Relaxed structures from a DFT study of interstitial Ru in Al2O3 (R-3c)

They can include metastable forms and reference structures, such as a clean host or a free molecule. Learned potentials proposed many of the starting structures, and made any amorphous part.

A periodic cell (Al76O114Ru, net moment 2 μB), relaxed in HSE06:
191
Lattice="4.7596 10.9917 -4.3321 7.1393 -9.6178 -4.3321 -11.8989 -1.374 -4.3321" pbc="T T T"
Al 0.004 -0.01 -11.077
Al 0.001 -2.759 -10.599
Al -2.366 1.378 -10.603
Al 2.375 1.368 -10.593
O -3.121 -5.388 -9.753
O -0.92 -4.131 -9.758
O -3.093 -2.884 -9.787
O 1.651 -2.854 -9.757
O -0.719 -1.273 -9.761
O -3.29 -0.029 -9.805
O 1.457 -0.007 -9.755
O -0.73 1.252 -9.75
O 4.025 1.25 -9.751
O -3.102 2.874 -9.787
O -0.92 4.101 -9.753
O -3.109 5.379 -9.758
O 4.028 -1.27 -9.747
O 6.212 -0.016 -9.728
O 1.651 2.852 -9.749
Al -4.763 -5.506 -8.905
Al -0.001 -5.496 -8.912
Al -2.351 -1.415 -8.923
Al 2.376 -1.38 -8.91
Al 7.145 -1.4 -8.91
Al 0.004 2.738 -8.905
Al 4.741 2.744 -8.91
Al -4.746 2.782 -8.923
Al -2.386 6.857 -8.912
Al -4.76 -0.008 -8.701
Al -4.756 -8.253 -8.428
Al -2.38 -4.138 -8.427
Al 2.383 -4.127 -8.433
Al 0.005 -0.008 -8.43
Al 4.747 -0.022 -8.428
Al 9.537 -0.012 -8.427
Al -2.374 4.118 -8.427
Al 2.379 4.118 -8.428
Al -4.764 8.238 -8.433
O -3.751 -1.586 -7.691
O -6.631 -0.092 -7.691
O -3.897 1.655 -7.691
O -3.837 -9.627 -7.584
O -6.408 -8.363 -7.591
O -1.661 -8.361 -7.577
O -4.031 -6.779 -7.582
O 0.713 -6.749 -7.551
O -6.221 -5.511 -7.594
O -1.46 -5.502 -7.58
O 3.303 -5.505 -7.588
O -4.031 -4.279 -7.583
O 0.74 -4.245 -7.585
O 5.487 -4.241 -7.584
O -1.595 -2.676 -7.593
O -6.423 -2.641 -7.596
O 3.108 -2.644 -7.589
O 7.867 -2.647 -7.591
O 0.93 -1.381 -7.59
O 5.682 -1.389 -7.587
O 10.445 -1.383 -7.59
O -1.648 -0.132 -7.596
O 3.106 -0.123 -7.59
O 7.872 -0.128 -7.61
O 0.737 1.478 -7.594
O 5.479 1.478 -7.61
O 10.254 1.482 -7.587
O -6.208 2.749 -7.596
O 3.3 2.742 -7.591
O 8.067 2.748 -7.61
O -1.425 2.759 -7.583
O 0.74 4.009 -7.582
O 5.482 4.005 -7.587
O -4.032 4.067 -7.593
O -6.415 5.606 -7.59
O -1.651 5.597 -7.58
O 3.109 5.601 -7.584
O -3.84 6.874 -7.585
O 0.925 6.852 -7.577
O -6.411 8.124 -7.589
O -1.658 8.102 -7.551
O -4.03 9.723 -7.588
Al 7.139 1.366 -6.865
Al -7.141 -6.874 -6.746
Al -2.382 -6.875 -6.739
Al 2.376 -6.86 -6.735
Al -4.775 -2.809 -6.739
Al 0.028 -2.768 -6.745
Al 4.755 -2.759 -6.745
Al 9.523 -2.757 -6.746
Al -7.178 1.406 -6.74
Al -2.327 1.38 -6.739
Al 2.377 1.363 -6.746
Al -4.764 5.518 -6.745
Al -0.002 5.485 -6.739
Al 4.759 5.493 -6.745
Al -2.394 9.598 -6.735
Ru -4.76 -0.008 -6.501
Al -4.756 -5.534 -6.261
Al -0.004 -5.503 -6.26
Al 4.764 -5.501 -6.261
Al -7.193 -1.396 -6.266
Al -2.342 -1.421 -6.266
Al 2.376 -1.382 -6.267
Al 7.142 -1.4 -6.271
Al 4.743 2.746 -6.271
Al -9.548 2.752 -6.261
Al -4.745 2.793 -6.266
Al 0.024 2.759 -6.261
Al -2.379 6.858 -6.26
Al 2.38 6.857 -6.261
Al 7.141 6.865 -6.267
Al 2.38 -9.626 -6.14
O 6.386 0.103 -5.473
O 3.815 1.361 -5.455
O 6.422 2.65 -5.473
O 4.04 -9.738 -5.396
O 1.647 -8.132 -5.396
O 6.413 -8.137 -5.416
O -0.927 -6.877 -5.416
O 3.837 -6.871 -5.419
O -3.104 -5.622 -5.416
O 1.652 -5.613 -5.415
O 6.41 -5.615 -5.417
O -5.488 -4.084 -5.413
O -0.725 -4.025 -5.412
O 4.032 -4.018 -5.422
O -8.095 -2.775 -5.423
O -3.311 -2.765 -5.41
O 1.469 -2.763 -5.424
O 6.215 -2.754 -5.418
O -10.256 -1.494 -5.412
O -0.697 -1.513 -5.423
O 4.024 -1.501 -5.429
O -7.871 0.116 -5.41
O 1.648 0.102 -5.426
O -10.45 1.365 -5.416
O -0.866 1.399 -5.413
O -3.097 2.625 -5.41
O 1.66 2.637 -5.421
O -7.925 2.66 -5.413
O -0.726 4.233 -5.416
O 4.032 4.226 -5.418
O -5.488 4.263 -5.423
O -3.298 5.495 -5.412
O 1.457 5.488 -5.417
O 6.214 5.497 -5.429
O -0.727 6.746 -5.416
O 4.03 6.749 -5.422
O 1.657 8.344 -5.419
O 6.399 8.341 -5.424
O 3.839 9.607 -5.415
O -5.623 -1.672 -5.316
O -2.887 0.077 -5.315
O -5.769 1.572 -5.315
Al 4.772 -8.238 -4.578
Al -2.378 -4.135 -4.576
Al 2.383 -4.127 -4.578
Al -9.525 -0.008 -4.576
Al 0.007 -0.011 -4.579
Al 4.716 -0.017 -4.591
Al -2.377 4.118 -4.576
Al 2.379 4.118 -4.573
Al 4.76 8.232 -4.578
Al -4.759 -0.008 -4.303
Al 2.374 -6.86 -4.095
Al -4.774 -2.798 -4.083
Al 0 -2.76 -4.101
Al 4.756 -2.76 -4.098
Al -7.169 1.399 -4.083
Al -2.336 1.375 -4.083
Al 2.373 1.369 -4.094
Al -0.003 5.485 -4.096
Al 4.757 5.493 -4.098
O 3.107 -5.388 -3.258
O 0.922 -4.13 -3.257
O -1.653 -2.868 -3.256
O 3.105 -2.875 -3.258
O 0.719 -1.279 -3.253
O 3.246 -0.041 -3.261
O 3.076 2.871 -3.251
O 3.104 5.383 -3.262
O -4.043 -1.292 -3.2
O -6.23 0.013 -3.2
O -1.435 -0.003 -3.219
O -4.006 1.255 -3.2
O 0.731 1.256 -3.248
O -1.644 2.859 -3.245
O 0.911 4.121 -3.249
Al -2.363 -1.388 -2.402
Al 2.355 -1.4 -2.413
Al 0.003 2.74 -2.407
Al 0.003 -0.005 -1.928

A periodic cell (Al76O114Ru, charge -1, net moment 1 μB), relaxed in HSE06:
191
Lattice="4.7596 10.9917 -4.3321 7.1393 -9.6178 -4.3321 -11.8989 -1.374 -4.3321" pbc="T T T"
Al 0.003 -0.006 -11.061
Al 2.378 1.371 -10.585
Al -0.013 -2.747 -10.548
Al -2.376 1.386 -10.529
O 4.031 -1.264 -9.75
O 6.205 -0.002 -9.751
O -3.105 -5.383 -9.741
O -0.917 -4.136 -9.727
O -3.112 -2.872 -9.736
O 1.655 -2.875 -9.737
O -0.729 -1.259 -9.724
O -3.303 0 -9.728
O 1.463 0.005 -9.738
O -0.723 1.266 -9.722
O 4.028 1.26 -9.746
O -3.11 2.882 -9.718
O 1.651 2.861 -9.744
O -0.916 4.147 -9.735
O -3.109 5.391 -9.744
O 8.64 1.32 -9.516
Al -4.754 -5.473 -8.905
Al -0.001 -5.506 -8.903
Al -2.387 -1.392 -8.872
Al 2.386 -1.376 -8.907
Al 7.159 -1.361 -8.913
Al -4.769 2.745 -8.921
Al 4.759 2.741 -8.908
Al 0 2.761 -8.907
Al -2.375 6.866 -8.901
Al -4.773 -8.2 -8.379
Al -2.376 -4.125 -8.417
Al 2.385 -4.122 -8.42
Al -4.766 -0.006 -8.43
Al 0.011 -0.004 -8.422
Al 4.766 -0.002 -8.426
Al 9.558 -0.002 -8.449
Al -2.392 4.138 -8.421
Al 2.382 4.103 -8.419
Al -4.745 8.23 -8.395
O -3.826 -9.614 -7.558
O -1.657 -8.354 -7.577
O 0.713 -6.753 -7.58
O -4.023 -6.742 -7.563
O -6.21 -5.48 -7.567
O -1.462 -5.503 -7.577
O 3.297 -5.479 -7.577
O -4.025 -4.229 -7.57
O 0.735 -4.248 -7.593
O 5.492 -4.175 -7.598
O -1.655 -2.651 -7.596
O -6.404 -2.637 -7.588
O 3.12 -2.635 -7.586
O 7.879 -2.638 -7.59
O -3.843 -1.381 -7.601
O 0.952 -1.389 -7.617
O 5.69 -1.364 -7.585
O -6.415 -0.115 -7.584
O -1.645 -0.117 -7.582
O 3.118 -0.114 -7.585
O 7.882 -0.134 -7.563
O -4.056 1.525 -7.646
O 0.729 1.489 -7.589
O 5.498 1.483 -7.588
O -6.231 2.739 -7.583
O 3.306 2.729 -7.587
O -1.46 2.768 -7.612
O -4.047 4.028 -7.588
O 0.729 4.012 -7.586
O 5.478 4.004 -7.582
O -6.405 5.561 -7.559
O -1.649 5.614 -7.582
O 3.108 5.566 -7.57
O -3.829 6.862 -7.573
O 0.931 6.866 -7.589
O -1.664 8.126 -7.585
O -4.026 9.727 -7.574
O -6.421 -8.317 -7.488
O 10.443 -1.409 -7.517
O 10.245 1.497 -7.53
O 8.041 2.809 -7.499
O -6.365 8.105 -7.509
Al -2.403 1.391 -6.861
Al 0.008 -2.769 -6.799
Al -2.376 -6.87 -6.73
Al 2.377 -6.856 -6.738
Al -7.142 -6.843 -6.713
Al 9.517 -2.759 -6.722
Al -4.743 -2.729 -6.75
Al 4.767 -2.73 -6.744
Al -7.157 1.367 -6.74
Al 2.373 1.361 -6.745
Al 7.151 1.37 -6.742
Al -4.754 5.494 -6.723
Al 0.004 5.501 -6.738
Al 4.76 5.48 -6.736
Al -2.38 9.62 -6.738
Al -4.754 -5.487 -6.256
Al -0.001 -5.512 -6.261
Al 4.789 -5.484 -6.258
Al -7.141 -1.375 -6.268
Al 2.378 -1.387 -6.263
Al 7.153 -1.367 -6.265
Al -9.533 2.742 -6.26
Al 4.756 2.731 -6.262
Al -4.789 2.759 -6.281
Al -0.002 2.756 -6.267
Al -2.372 6.875 -6.255
Al 7.134 6.853 -6.261
Al 2.388 -9.612 -6.244
Al -2.34 -1.315 -6.159
Al 2.399 6.836 -6.243
O -0.589 -1.575 -5.556
O -3.311 0.214 -5.629
O -0.96 1.397 -5.496
O -3.129 2.706 -5.472
O 1.666 8.364 -5.464
O 1.638 -8.119 -5.418
O -0.926 -6.882 -5.415
O 3.813 -6.822 -5.378
O -3.105 -5.611 -5.412
O 1.642 -5.608 -5.413
O 6.423 -5.545 -5.401
O -0.72 -4.052 -5.428
O -5.478 -4.005 -5.411
O 4.054 -4.004 -5.415
O -8.042 -2.763 -5.421
O 1.51 -2.794 -5.43
O -3.283 -2.725 -5.395
O 6.227 -2.726 -5.412
O -10.191 -1.523 -5.384
O -5.508 -1.497 -5.428
O 4.034 -1.485 -5.42
O -7.884 0.104 -5.421
O 1.643 0.096 -5.433
O 6.409 0.114 -5.422
O -10.433 1.373 -5.413
O -5.73 1.391 -5.436
O 3.835 1.359 -5.42
O -7.887 2.636 -5.413
O 1.658 2.64 -5.448
O 6.394 2.628 -5.418
O -5.491 4.229 -5.413
O 4.028 4.206 -5.411
O -0.723 4.254 -5.435
O -3.299 5.508 -5.416
O 1.462 5.489 -5.412
O 6.214 5.48 -5.421
O 4.039 6.702 -5.393
O -0.715 6.772 -5.427
O 6.438 8.327 -5.392
O 6.393 -7.971 -5.211
O 3.939 9.446 -5.207
Al -2.365 -4.147 -4.58
Al 2.413 -4.141 -4.58
Al -9.528 0.008 -4.562
Al -4.831 0.005 -4.595
Al -0.043 -0.004 -4.58
Al 4.765 -0.007 -4.58
Al 2.371 4.102 -4.569
Al -2.366 4.159 -4.565
Al 4.809 8.127 -4.479
Al 4.713 -8.175 -4.429
Al -2.503 1.396 -4.347
Al 0.047 -2.79 -4.158
Al 2.36 -6.857 -4.087
Al -4.784 -2.765 -4.105
Al 4.778 -2.748 -4.102
Al -7.158 1.383 -4.093
Al 2.38 1.359 -4.113
Al 0.007 5.497 -4.085
Al 4.743 5.452 -4.088
O -1.771 -0.455 -4.04
O -1.591 -2.973 -3.269
O 3.135 -2.879 -3.251
O -4.119 -1.28 -3.256
O -6.255 0.001 -3.26
O 3.311 -0.017 -3.255
O -4.131 1.292 -3.315
O 0.76 1.282 -3.329
O 3.109 2.848 -3.26
O -1.628 2.991 -3.279
O 3.109 -5.378 -3.238
O 0.936 -4.143 -3.249
O 0.767 -1.332 -3.249
O 0.929 4.118 -3.248
O 3.105 5.369 -3.24
Al -2.407 -1.516 -2.641
Al 2.45 -1.415 -2.416
Ru -1.753 0.648 -2.363
Al 0.013 2.699 -2.406
Al 0.112 -0.355 -1.801
